Relaxed structures from a DFT study of an adlayer of N(CH3)2 on Sc/Si-terminated ScSi(010) (axes c < a < b)

They can include metastable forms and reference structures, such as a clean host or a free molecule. Learned potentials proposed many of the starting structures, and made any amorphous part.

A slab (C14H42N7Sc32Si32), relaxed in rev-vdW-DF2 with the first 32 atoms held:
127
Lattice="10.8048 0 0 -0.896 10.7675 0 0 0 25" pbc="T T F"
Sc 0.619 0.673 6
Sc 6.022 0.673 6
Sc 3.096 3.365 6
Sc 8.499 3.365 6
Sc 0.171 6.057 6
Sc 5.574 6.057 6
Sc 2.648 8.749 6
Sc 8.051 8.749 6
Si 3.321 0.673 6.562
Si 8.723 0.673 6.562
Si 0.395 3.365 6.562
Si 5.798 3.365 6.562
Si 2.873 6.057 6.562
Si 8.275 6.057 6.562
Si -0.053 8.749 6.562
Si 5.35 8.749 6.562
Si 4.559 2.019 8.182
Si 9.961 2.019 8.182
Si 1.634 4.711 8.182
Si 7.036 4.711 8.182
Si 4.111 7.403 8.182
Si 9.514 7.403 8.182
Si 1.186 10.095 8.182
Si 6.588 10.095 8.182
Sc 1.858 2.019 8.744
Sc 7.26 2.019 8.744
Sc 4.335 4.711 8.744
Sc 9.738 4.711 8.744
Sc 1.41 7.403 8.744
Sc 6.812 7.403 8.744
Sc 3.887 10.095 8.744
Sc 9.289 10.095 8.744
Sc 9.986 2.011 10.935
Sc 1.649 4.712 10.942
Sc 6.558 10.092 10.938
Sc 4.596 2.038 10.968
Sc 7.055 4.721 10.977
Sc 4.09 7.428 10.953
Sc 9.487 7.386 10.963
Sc 1.177 10.092 10.963
Si 1.895 2.011 11.495
Si 7.286 2.017 11.492
Si 4.359 4.739 11.469
Si 9.754 4.697 11.465
Si 1.394 7.41 11.505
Si 6.787 7.41 11.474
Si 3.872 10.112 11.529
Si 9.268 10.084 11.498
Si 0.662 0.637 13.036
Si 3.143 3.395 13.026
Si 8.548 3.361 13.049
Si 0.164 6.016 13.049
Si 6.055 0.679 13.072
Si 5.552 6.088 13.055
Si 2.566 8.807 13.109
Si 7.948 8.755 13.066
Sc 0.446 3.314 13.698
Sc 8.767 0.678 13.824
Sc 2.865 6.082 13.829
Sc -0.231 8.642 13.839
Sc 5.922 3.442 14.047
Sc 5.207 8.742 13.968
Sc 8.313 6.074 14.072
Sc 3.462 0.983 14.268
H 1.136 9.388 15.282
H 9.945 3.056 15.397
H 1.875 3.379 15.426
H 0.486 1.78 15.504
N 4.982 2.159 15.55
H 0.483 4.602 15.465
N 7.21 4.794 15.509
N 9.584 7.532 15.531
H 4.512 4.243 15.62
H 6.795 6.896 15.594
H -0.391 10.363 15.632
N 9.286 1.088 15.799
N 2.423 5.403 15.76
H 8.059 8.954 15.83
H 5.984 0.336 15.919
C 10.298 2.109 15.899
C 1.492 4.331 15.896
H 0.569 6.452 15.866
H 2.572 8.291 15.883
N 2.393 0.539 16.028
N 4.668 8.636 15.979
C 0.653 10.136 15.959
H 8.074 2.955 16.058
C 6.638 5.952 16.177
C 4.562 3.341 16.279
H 5.543 5.917 16.285
C -0.287 6.841 16.424
C 8.78 8.367 16.414
C 5.637 1.225 16.466
C 7.857 3.937 16.501
C 3.316 8.807 16.504
H 3.043 9.871 16.561
H 3.538 3.282 16.664
H 10.475 2.433 16.942
H 1.268 4.068 16.948
H 8.797 4.369 16.9
H 3.792 6.473 16.943
H 6.585 8.718 16.876
H 0.591 9.618 16.934
H 6.503 1.689 16.964
H 10.033 6.021 16.997
H 9.402 9.075 16.987
C 8.893 0.652 17.125
H 5.228 3.571 17.128
C 2.908 5.838 17.06
C 5.532 8.716 17.142
H 7.203 10.67 17.077
H 7.089 6.116 17.17
H 0.118 7.534 17.19
H 8.249 7.767 17.175
H 4.953 0.885 17.264
C 2.371 1.003 17.405
H 7.206 3.768 17.38
H 2.948 1.92 17.548
H 3.228 8.396 17.526
H 2.147 6.419 17.619
H 9.742 0.21 17.689
H 8.517 1.494 17.745
H 3.19 4.986 17.707
H 5.33 9.635 17.733
H 1.339 1.202 17.762
H 5.362 7.868 17.843
H 2.792 0.241 18.099

A slab (C16H48N8Sc32Si32), relaxed in rev-vdW-DF2 with the first 32 atoms held:
136
Lattice="10.8048 0 0 -0.896 10.7675 0 0 0 25" pbc="T T F"
Sc 0.619 0.673 6
Sc 6.022 0.673 6
Sc 3.096 3.365 6
Sc 8.499 3.365 6
Sc 0.171 6.057 6
Sc 5.574 6.057 6
Sc 2.648 8.749 6
Sc 8.051 8.749 6
Si 3.321 0.673 6.562
Si 8.723 0.673 6.562
Si 0.395 3.365 6.562
Si 5.798 3.365 6.562
Si 2.873 6.057 6.562
Si 8.275 6.057 6.562
Si -0.053 8.749 6.562
Si 5.35 8.749 6.562
Si 4.559 2.019 8.182
Si 9.961 2.019 8.182
Si 1.634 4.711 8.182
Si 7.036 4.711 8.182
Si 4.111 7.403 8.182
Si 9.514 7.403 8.182
Si 1.186 10.095 8.182
Si 6.588 10.095 8.182
Sc 1.858 2.019 8.744
Sc 7.26 2.019 8.744
Sc 4.335 4.711 8.744
Sc 9.738 4.711 8.744
Sc 1.41 7.403 8.744
Sc 6.812 7.403 8.744
Sc 3.887 10.095 8.744
Sc 9.289 10.095 8.744
Sc 1.65 4.714 10.949
Sc 4.127 7.36 10.924
Sc 1.169 10.102 10.92
Sc 4.556 2.019 10.98
Sc 9.945 2.02 10.953
Sc 7.031 4.693 10.978
Sc 9.512 7.423 10.96
Sc 6.6 10.092 10.963
Si 3.905 10.087 11.41
Si 1.843 2.043 11.512
Si 4.338 4.694 11.488
Si 9.748 4.717 11.467
Si 1.409 7.383 11.45
Si 9.268 10.104 11.505
Si 7.263 2.01 11.572
Si 6.809 7.393 11.56
Si 2.721 8.697 12.909
Si 5.961 0.581 13.049
Si 0.543 0.741 13.044
Si 0.181 6.052 13.034
Si 3.092 3.398 13.085
Si 8.594 3.402 13.064
Si 5.546 5.983 13.105
Si 8.049 8.776 13.114
Sc 3.201 0.531 13.705
Sc 0.162 8.847 13.762
Sc 8.31 6.108 13.868
Sc 5.346 8.672 13.924
Sc 0.5 3.365 14.086
Sc 2.733 6.231 14.061
Sc 8.648 0.671 14.275
Sc 5.811 3.216 14.268
N 1.378 9.955 15.219
H 4.108 1.618 15.326
H 0.089 7.379 15.322
H 9.515 8.651 15.281
H 3.497 10.468 15.271
N 7.232 1.976 15.391
H 10.301 4.843 15.371
H 7.156 4.116 15.737
H 3.55 4.984 15.686
H 6.868 6.765 15.739
H 3.094 8.819 15.711
H 6.603 0.022 15.804
H 2.843 2.789 15.845
H 8.746 3.387 15.807
H 5.262 6.044 15.78
N 8.951 6.683 15.803
C 9.926 7.728 15.784
C 2.698 9.837 15.784
N 5.326 8.198 15.941
H -0.535 10.563 15.852
H 1.566 1.054 15.986
N 2.279 6.697 16.003
C 3.836 2.383 16.099
C 7.706 3.172 16.056
N 4.879 3.373 16.136
C 0.52 10.736 16.098
N 9.176 0.014 16.16
N 0.775 3.307 16.155
C 5.866 6.86 16.187
C 6.622 1.006 16.299
C -0.055 4.471 16.322
H 7.594 8.805 16.395
H 10.002 1.917 16.509
C 3.034 5.572 16.486
H 5.596 1.246 16.584
H 0.488 5.342 16.712
H -0.613 8.071 16.791
H 2.719 10.188 16.827
H 3.764 1.798 17.038
H 9.907 4.264 17.004
H 2.412 4.837 17.01
H 1.329 8.339 16.956
C 7.988 9.64 16.983
C 9.637 1.043 17.058
H 7.582 3.134 17.146
H 7.194 0.89 17.227
H 3.833 5.888 17.177
C 8.631 6.348 17.188
C 1.758 7.362 17.181
C 4.964 8.749 17.238
H 4.73 9.816 17.204
H 0.688 10.469 17.16
H 8.019 5.439 17.254
H 5.983 6.683 17.269
C 1.117 2.901 17.516
C 5.162 3.718 17.518
H 8.89 9.317 17.547
H 1.657 1.954 17.575
H 5.85 4.57 17.59
H 10.471 0.672 17.685
H 0.979 6.76 17.696
H 8.067 7.153 17.694
H 4.096 8.236 17.679
H 8.86 1.363 17.787
H 9.54 6.18 17.791
H 7.251 9.902 17.768
H 2.547 7.499 17.944
H 1.734 3.661 18.035
H 5.787 8.623 17.965
H 0.203 2.809 18.133
H 5.617 2.869 18.076
H 4.248 3.987 18.078

A slab (C16H48N8Sc32Si32), relaxed in rev-vdW-DF2 with the first 32 atoms held:
136
Lattice="10.8048 0 0 -0.896 10.7675 0 0 0 25" pbc="T T F"
Sc 0.619 0.673 6
Sc 6.022 0.673 6
Sc 3.096 3.365 6
Sc 8.499 3.365 6
Sc 0.171 6.057 6
Sc 5.574 6.057 6
Sc 2.648 8.749 6
Sc 8.051 8.749 6
Si 3.321 0.673 6.562
Si 8.723 0.673 6.562
Si 0.395 3.365 6.562
Si 5.798 3.365 6.562
Si 2.873 6.057 6.562
Si 8.275 6.057 6.562
Si -0.053 8.749 6.562
Si 5.35 8.749 6.562
Si 4.559 2.019 8.182
Si 9.961 2.019 8.182
Si 1.634 4.711 8.182
Si 7.036 4.711 8.182
Si 4.111 7.403 8.182
Si 9.514 7.403 8.182
Si 1.186 10.095 8.182
Si 6.588 10.095 8.182
Sc 1.858 2.019 8.744
Sc 7.26 2.019 8.744
Sc 4.335 4.711 8.744
Sc 9.738 4.711 8.744
Sc 1.41 7.403 8.744
Sc 6.812 7.403 8.744
Sc 3.887 10.095 8.744
Sc 9.289 10.095 8.744
Sc 4.598 2 10.928
Sc 1.614 4.706 10.947
Sc 1.2 10.101 10.944
Sc 9.99 2.055 10.988
Sc 7.035 4.72 10.959
Sc 4.092 7.39 10.954
Sc 9.481 7.424 10.972
Sc 6.617 10.101 10.957
Si 4.33 4.696 11.411
Si 1.884 2.016 11.486
Si 7.301 2.023 11.527
Si 9.718 4.735 11.475
Si 1.378 7.401 11.476
Si 3.931 10.086 11.51
Si 9.319 10.122 11.454
Si 6.791 7.415 11.563
Si 3.168 3.341 13.006
Si 5.449 5.977 13.035
Si 0.083 6.102 13.048
Si 2.619 8.732 13
Si 8.057 8.922 13.04
Si 6.162 0.603 13.105
Si 0.611 0.692 13.073
Si 8.53 3.419 13.092
Sc 3.413 0.695 13.652
Sc 5.857 3.321 13.811
Sc 2.689 5.97 13.814
Sc 0.593 3.464 14.001
Sc 0.04 8.792 13.988
Sc 5.219 8.629 14.079
Sc 8.096 6.241 14.158
Sc 9.076 1.018 14.746
H 9.196 7.909 14.907
H 2.006 0.537 15.145
N 6.494 7.343 15.301
H 3.859 6.607 15.396
H 2.26 7.535 15.39
H 2.616 10.205 15.406
H 5.045 0.794 15.49
H 3.687 2.025 15.48
N 1.879 4.729 15.515
N 10.337 2.538 15.628
H 6.332 9.491 15.602
H 3.892 4.084 15.688
H 5.525 5.521 15.707
H -0.079 7.271 15.712
N 5.651 2.795 15.831
C 9.623 7.4 15.833
N 4.028 8.641 15.846
C 1.614 10.535 15.796
C 4.676 1.742 15.944
C 3.272 7.439 15.88
H 7.894 8.865 15.855
H 8.21 2.624 15.952
H 9.036 4.154 16.021
H -0.08 5.339 16.011
C 6.861 8.564 15.981
N 0.735 9.42 15.958
N 8.926 6.189 16.083
H 1.551 2.324 16.192
C 5.996 6.356 16.248
C 9.172 3.1 16.284
C 3.023 4.317 16.316
C 0.551 2.013 16.532
C 0.895 5.183 16.484
H 0.554 0.92 16.574
H 9.443 8.152 16.607
H 2.708 0.3 16.743
N 8.777 0.315 16.701
H 6.86 1.143 16.914
H 6.798 5.943 16.857
H 5.256 6.78 16.944
H 3.096 7.06 16.901
H 4.417 1.509 16.994
H 2.807 3.44 16.958
H 3.317 5.113 17.027
H 1.204 6.115 16.998
H 9.676 10.054 17.016
C 5.929 3.396 17.126
H 6.913 3.878 17.125
H 6.619 8.544 17.053
C 4.175 9.261 17.146
H 4.856 10.109 17.077
H 0.761 4.437 17.292
C 0.83 8.966 17.347
H 9.216 2.968 17.375
H 5.192 4.166 17.422
C 7.673 0.741 17.526
C 8.871 5.99 17.525
H 0.422 2.388 17.561
H 1.727 8.362 17.553
H 3.232 9.645 17.57
C 8.811 10.413 17.577
H -0.019 8.355 17.67
H 8.323 5.081 17.799
H 5.933 2.646 17.936
H 4.59 8.567 17.91
H 9.88 5.902 17.975
H 8.378 6.846 18.034
H 0.872 9.831 18.041
H 8.338 9.545 18.093
H 6.384 10.669 18.14
H 7.97 1.521 18.265
H 10.072 0.309 18.395

A slab (C16H48N8Sc32Si32), relaxed in rev-vdW-DF2 with the first 32 atoms held:
136
Lattice="10.8048 0 0 -0.896 10.7675 0 0 0 25" pbc="T T F"
Sc 0.619 0.673 6
Sc 6.022 0.673 6
Sc 3.096 3.365 6
Sc 8.499 3.365 6
Sc 0.171 6.057 6
Sc 5.574 6.057 6
Sc 2.648 8.749 6
Sc 8.051 8.749 6
Si 3.321 0.673 6.562
Si 8.723 0.673 6.562
Si 0.395 3.365 6.562
Si 5.798 3.365 6.562
Si 2.873 6.057 6.562
Si 8.275 6.057 6.562
Si -0.053 8.749 6.562
Si 5.35 8.749 6.562
Si 4.559 2.019 8.182
Si 9.961 2.019 8.182
Si 1.634 4.711 8.182
Si 7.036 4.711 8.182
Si 4.111 7.403 8.182
Si 9.514 7.403 8.182
Si 1.186 10.095 8.182
Si 6.588 10.095 8.182
Sc 1.858 2.019 8.744
Sc 7.26 2.019 8.744
Sc 4.335 4.711 8.744
Sc 9.738 4.711 8.744
Sc 1.41 7.403 8.744
Sc 6.812 7.403 8.744
Sc 3.887 10.095 8.744
Sc 9.289 10.095 8.744
Sc 4.568 2.023 10.937
Sc 7.045 4.715 10.937
Sc 9.522 7.407 10.936
Sc 1.195 10.099 10.936
Sc 9.955 2.037 10.976
Sc 1.628 4.729 10.976
Sc 4.105 7.421 10.976
Sc 6.582 10.113 10.976
Si 1.871 2.023 11.47
Si 7.253 2.042 11.513
Si 4.349 4.715 11.469
Si 9.73 4.734 11.512
Si 1.403 7.426 11.513
Si 6.826 7.407 11.47
Si 3.88 10.118 11.512
Si 9.303 10.099 11.469
Si 0.663 0.631 13.001
Si 3.14 3.324 13.001
Si 5.617 6.015 13.001
Si 8.095 8.707 13
Si 5.965 0.736 13.08
Si 8.442 3.429 13.08
Si 0.115 6.12 13.08
Si 2.592 8.813 13.08
Sc 8.749 0.705 13.916
Sc 0.422 3.395 13.915
Sc 2.898 6.089 13.916
Sc 5.377 8.779 13.916
Sc 3.329 0.755 14.099
Sc 5.808 3.443 14.099
Sc 8.283 6.138 14.098
Sc -0.043 8.827 14.099
N 10.086 2.087 15.303
N 1.765 4.779 15.305
N 4.236 7.472 15.303
N 6.719 10.161 15.304
H 1.424 2.238 15.387
H 3.908 4.934 15.38
H 6.378 7.62 15.387
H 8.861 10.318 15.381
H 6.458 1.778 15.613
H 8.933 4.48 15.61
H 0.606 7.161 15.613
H 3.079 9.865 15.61
H 0.827 0.667 15.758
H 3.315 3.365 15.762
H 5.779 6.05 15.758
H 8.27 8.748 15.763
C 0.546 1.72 15.873
H 8.209 2.675 15.926
C 3.032 4.418 15.872
H -0.115 5.351 15.933
C 5.499 7.104 15.873
H 2.359 8.06 15.926
C 7.986 9.801 15.872
H 4.839 10.736 15.931
N 3.271 1.012 16.176
N 5.754 3.692 16.177
N 8.225 6.394 16.175
N -0.098 9.076 16.177
C 9.105 2.229 16.354
C 0.785 4.912 16.359
C 3.254 7.613 16.355
C 5.738 10.294 16.358
C 6.086 2.33 16.503
C 8.562 5.034 16.502
C 0.235 7.714 16.503
C 2.71 10.418 16.502
H 8.832 1.266 16.822
H 0.519 3.946 16.825
H 2.98 6.65 16.821
H 5.471 9.329 16.823
H 5.219 1.766 16.866
H 0.602 2.009 16.932
H 7.699 4.467 16.869
H 3.091 4.714 16.93
H 10.174 7.151 16.868
H 5.556 7.392 16.933
H 1.847 9.853 16.87
H 8.044 10.097 16.93
H 6.98 0.17 17.191
H 9.453 2.872 17.187
H 1.13 5.555 17.192
H 3.601 8.256 17.188
H 6.878 2.269 17.277
H 9.357 4.976 17.272
H 1.028 7.654 17.276
H 3.507 10.359 17.272
H 2.624 2.649 17.406
H 5.116 5.331 17.409
H 7.576 8.031 17.404
H -0.734 10.716 17.408
C 2.955 1.61 17.466
C 5.44 4.291 17.468
C 7.908 6.992 17.465
C -0.412 9.675 17.468
H 2.17 1.034 17.991
H 4.651 3.719 17.991
H 7.124 6.415 17.99
H 9.603 9.104 17.99
H 3.836 1.579 18.144
H 6.32 4.253 18.147
H 8.789 6.963 18.143
H 0.468 9.637 18.147

A slab (C16H48N8Sc32Si32), relaxed in rev-vdW-DF2 with the first 32 atoms held:
136
Lattice="10.8048 0 0 -0.896 10.7675 0 0 0 25" pbc="T T F"
Sc 0.619 0.673 6
Sc 6.022 0.673 6
Sc 3.096 3.365 6
Sc 8.499 3.365 6
Sc 0.171 6.057 6
Sc 5.574 6.057 6
Sc 2.648 8.749 6
Sc 8.051 8.749 6
Si 3.321 0.673 6.562
Si 8.723 0.673 6.562
Si 0.395 3.365 6.562
Si 5.798 3.365 6.562
Si 2.873 6.057 6.562
Si 8.275 6.057 6.562
Si -0.053 8.749 6.562
Si 5.35 8.749 6.562
Si 4.559 2.019 8.182
Si 9.961 2.019 8.182
Si 1.634 4.711 8.182
Si 7.036 4.711 8.182
Si 4.111 7.403 8.182
Si 9.514 7.403 8.182
Si 1.186 10.095 8.182
Si 6.588 10.095 8.182
Sc 1.858 2.019 8.744
Sc 7.26 2.019 8.744
Sc 4.335 4.711 8.744
Sc 9.738 4.711 8.744
Sc 1.41 7.403 8.744
Sc 6.812 7.403 8.744
Sc 3.887 10.095 8.744
Sc 9.289 10.095 8.744
Sc 4.596 1.999 10.931
Sc 1.605 4.703 10.947
Sc 1.2 10.1 10.948
Sc 9.986 2.054 10.99
Sc 7.028 4.72 10.962
Sc 4.089 7.391 10.951
Sc 9.48 7.423 10.976
Sc 6.617 10.104 10.959
Si 4.316 4.691 11.394
Si 1.88 2.015 11.488
Si 7.295 2.025 11.526
Si 9.712 4.734 11.475
Si 1.379 7.399 11.476
Si 3.934 10.085 11.521
Si 9.317 10.12 11.458
Si 6.79 7.423 11.551
Si 3.165 3.345 13.008
Si 5.434 5.979 12.995
Si 0.086 6.095 13.045
Si 2.619 8.722 13.011
Si 6.166 0.611 13.111
Si 0.607 0.69 13.076
Si 8.525 3.413 13.095
Si 8.055 8.924 13.051
Sc 3.412 0.7 13.651
Sc 5.852 3.336 13.831
Sc 2.682 5.963 13.823
Sc 0.583 3.455 14.008
Sc 0.05 8.789 13.994
Sc 8.109 6.199 14.13
Sc 5.221 8.62 14.075
Sc 9.052 0.999 14.742
H 9.232 7.946 14.916
H 2.008 0.532 15.138
N 6.508 7.274 15.213
H 3.895 6.651 15.354
H 2.626 10.207 15.399
H 5.048 0.795 15.452
H 3.676 2.015 15.474
N 1.865 4.724 15.529
H 2.286 7.517 15.52
N 10.319 2.522 15.63
H 3.868 4.052 15.695
H -0.03 7.255 15.672
H 6.389 9.385 15.651
H 6.873 5.237 15.758
H 5.189 5.674 15.751
C 9.678 7.413 15.819
C 1.624 10.536 15.791
C 4.668 1.726 15.932
N 5.633 2.789 15.86
C 3.335 7.445 15.921
N 4.063 8.664 15.857
H 8.199 2.638 15.975
H 9.049 4.16 16.026
H -0.09 5.341 16.04
C 6.176 6.091 15.975
C 6.848 8.427 16.018
H 7.898 8.695 16.006
N 0.752 9.418 15.963
N 8.945 6.226 16.052
H 1.535 2.304 16.193
C 9.168 3.105 16.293
C 3.005 4.298 16.325
C 0.534 1.99 16.53
C 0.887 5.178 16.506
H 0.54 0.896 16.562
H 9.54 8.147 16.616
H 2.716 0.306 16.734
N 8.737 0.294 16.695
H 3.275 7.031 16.944
H 6.854 1.182 16.974
H 4.406 1.457 16.972
H 2.781 3.423 16.97
H 3.309 5.09 17.037
H 1.205 6.106 17.023
H 9.637 10.012 16.968
H 6.264 6.258 17.058
H 6.508 8.333 17.059
C 4.218 9.293 17.148
H 4.931 10.114 17.076
C 5.87 3.366 17.176
H 6.892 3.755 17.262
H 0.754 4.427 17.31
H 9.223 2.986 17.386
H 5.181 4.193 17.428
C 0.863 8.977 17.355
C 8.793 6.019 17.482
C 8.783 10.375 17.547
C 7.676 0.758 17.558
H 0.406 2.357 17.562
H 1.784 8.41 17.564
H 3.286 9.719 17.56
H 8.151 5.159 17.705
H 0.04 8.333 17.682
H 4.595 8.588 17.922
H 5.752 2.615 17.979
H 9.763 5.834 17.986
H 8.346 6.906 17.977
H 0.87 9.847 18.044
H 8.312 9.512 18.071
H 6.386 10.702 18.191
H 8.023 1.533 18.28
H 10.069 0.265 18.359
